Relaxed structures from a DFT study of a free-standing (001) film of 8 cation layers cut from polar orthorhombic (Pca21) Hf0.5Zr0.5O2; polar axis c, Hf and Zr in alternate planes, with 2 H2O taken up on each face and 1 × (H⁺ taken off on the positive face and H⁺ added on the negative face) per 26 Å² cell

They can include metastable forms, forms that only their symmetry keeps from distorting, and reference structures, such as a clean host or a free molecule. Many lattices were held, and may come from another functional. Learned potentials proposed many of the starting structures, and made any amorphous part.

A film (8 H, 8 Hf, 36 O and 8 Zr atoms), relaxed in r2SCAN+rVV10:
60
Lattice="5.0381 0 0 -0.0016 5.2489 0 0 0 36.4" pbc="T T F"
H 2.632 3.907 7.023
O 2.872 4.053 7.942
O 2.167 1.376 7.962
H 1.448 2.048 7.979
H 4.024 5.197 8.188
O 4.626 0.604 8.628
O 0.412 3.268 8.779
Zr 3.694 2.426 9.206
Hf 1.391 5.008 9.233
O 2.768 3.874 10.444
O 2.321 1.205 10.489
O 4.628 1.941 11.139
O 0.419 4.599 11.154
Zr 1.342 2.775 11.722
Hf 3.7 0.16 11.765
O 2.308 1.355 13.014
O 2.733 3.995 12.998
O 4.662 0.651 13.628
O 0.397 3.275 13.631
Zr 3.692 2.44 14.262
Hf 1.354 5.054 14.262
O 2.3 1.206 15.539
O 2.717 3.857 15.535
O 0.355 4.552 16.122
O 4.637 1.928 16.159
Hf 3.678 0.152 16.793
Zr 1.338 2.774 16.785
O 2.309 1.358 18.071
O 2.722 4.005 18.066
O 4.673 0.657 18.648
O 0.383 3.288 18.674
Zr 3.691 2.435 19.313
Hf 1.347 5.057 19.321
O 2.301 1.199 20.603
O 2.714 3.847 20.6
O 4.644 1.913 21.193
O 0.345 4.543 21.169
Hf 3.674 0.147 21.85
Zr 1.336 2.769 21.838
O 2.312 1.366 23.15
O 2.71 4.014 23.14
O 4.679 0.666 23.677
O 0.366 3.292 23.693
Zr 3.703 2.436 24.375
Hf 1.323 5.056 24.382
O 2.26 1.196 25.709
O 2.709 3.831 25.679
O 0.249 4.453 26.14
O 4.671 1.844 26.206
Hf 3.653 0.149 26.917
Zr 1.321 2.793 26.873
O 2.255 4.359 28.127
O 2.712 1.74 28.196
H 1.523 4.919 28.464
O 4.915 0.169 28.647
H 4.144 2.572 28.556
O 0.02 2.915 28.741
H 4.948 3.902 28.937
H 2.343 1.56 29.066
H 4.666 0.739 29.377

A film (8 H, 8 Hf, 36 O and 8 Zr atoms), relaxed in r2SCAN+rVV10:
60
Lattice="5.0381 0 0 -0.0016 5.2489 0 0 0 36" pbc="T T F"
H 2.638 3.93 6.999
O 2.17 1.395 7.939
O 2.875 4.074 7.919
H 1.451 2.067 7.956
H 4.027 5.217 8.166
O 4.629 0.624 8.605
O 0.415 3.287 8.76
Zr 3.695 2.445 9.183
Hf 1.393 5.027 9.211
O 2.77 3.894 10.42
O 2.323 1.224 10.464
O 4.628 1.96 11.118
O 0.422 4.619 11.132
Hf 3.701 0.177 11.742
Zr 1.342 2.792 11.698
O 2.309 1.371 12.988
O 2.735 4.01 12.972
O 4.661 0.665 13.606
O 0.4 3.29 13.607
Zr 3.692 2.455 14.236
Hf 1.356 5.07 14.236
O 2.302 1.223 15.511
O 2.72 3.873 15.507
O 4.637 1.946 16.134
O 0.359 4.57 16.098
Hf 3.681 0.169 16.765
Zr 1.34 2.79 16.757
O 2.311 1.373 18.04
O 2.726 4.021 18.035
O 4.674 0.673 18.622
O 0.389 3.303 18.649
Zr 3.693 2.452 19.282
Hf 1.351 5.075 19.291
O 2.306 1.22 20.566
O 2.72 3.868 20.566
O 0.355 4.566 21.147
O 4.647 1.934 21.167
Hf 3.678 0.166 21.817
Zr 1.341 2.787 21.807
O 2.317 1.379 23.101
O 2.722 4.022 23.099
O 4.674 0.681 23.664
O 0.378 3.304 23.683
Zr 3.7 2.451 24.347
Hf 1.336 5.074 24.341
O 2.28 1.227 25.633
O 2.727 3.883 25.63
O 0.319 4.525 26.148
O 4.659 1.884 26.226
Hf 3.647 0.158 26.839
Zr 1.335 2.81 26.87
O 2.331 1.328 28.138
O 2.746 3.97 28.124
H 4.435 2.887 28.633
H 0.583 0.829 28.71
O 0.331 3.12 28.708
O 4.798 0.305 28.75
H 0.066 4.563 28.851
H 2.633 1.621 29.001
H 2.445 4.258 28.988

A film (8 H, 8 Hf, 36 O and 8 Zr atoms), relaxed in r2SCAN+rVV10:
60
Lattice="5.0381 0 0 -0.0016 5.2489 0 0 0 36" pbc="T T F"
H 2.64 3.933 7.004
O 2.172 1.398 7.944
O 2.878 4.076 7.924
H 1.453 2.07 7.961
H 4.03 5.22 8.171
O 4.632 0.626 8.61
O 0.417 3.29 8.759
Zr 3.698 2.448 9.187
Hf 1.396 5.029 9.215
O 2.773 3.895 10.426
O 2.326 1.225 10.47
O 4.633 1.962 11.121
O 0.425 4.619 11.136
Hf 3.705 0.18 11.747
Zr 1.347 2.794 11.704
O 2.314 1.374 12.995
O 2.74 4.013 12.978
O 4.668 0.668 13.61
O 0.404 3.293 13.613
Zr 3.697 2.457 14.243
Hf 1.361 5.072 14.242
O 2.307 1.224 15.518
O 2.724 3.875 15.515
O 4.643 1.946 16.14
O 0.363 4.571 16.104
Hf 3.686 0.17 16.773
Zr 1.344 2.791 16.765
O 2.317 1.375 18.048
O 2.731 4.022 18.044
O 4.68 0.675 18.63
O 0.392 3.305 18.656
Zr 3.698 2.454 19.291
Hf 1.356 5.076 19.3
O 2.311 1.221 20.574
O 2.724 3.868 20.575
O 4.651 1.936 21.18
O 0.359 4.566 21.155
Hf 3.682 0.166 21.827
Zr 1.346 2.788 21.818
O 2.321 1.377 23.109
O 2.727 4.024 23.108
O 4.681 0.677 23.675
O 0.387 3.307 23.696
Zr 3.707 2.452 24.351
Hf 1.344 5.073 24.357
O 2.298 1.228 25.635
O 2.744 3.884 25.642
O 4.685 1.886 26.213
O 0.345 4.53 26.191
Hf 3.661 0.168 26.839
Zr 1.352 2.798 26.891
O 2.396 1.351 28.122
O 2.803 3.968 28.14
H 4.426 3.096 28.596
O 0.35 3.043 28.736
O 4.761 0.372 28.812
H 0.281 1.171 28.931
H 0.226 4.776 28.945
H 2.69 1.621 28.994
H 2.508 4.287 28.996
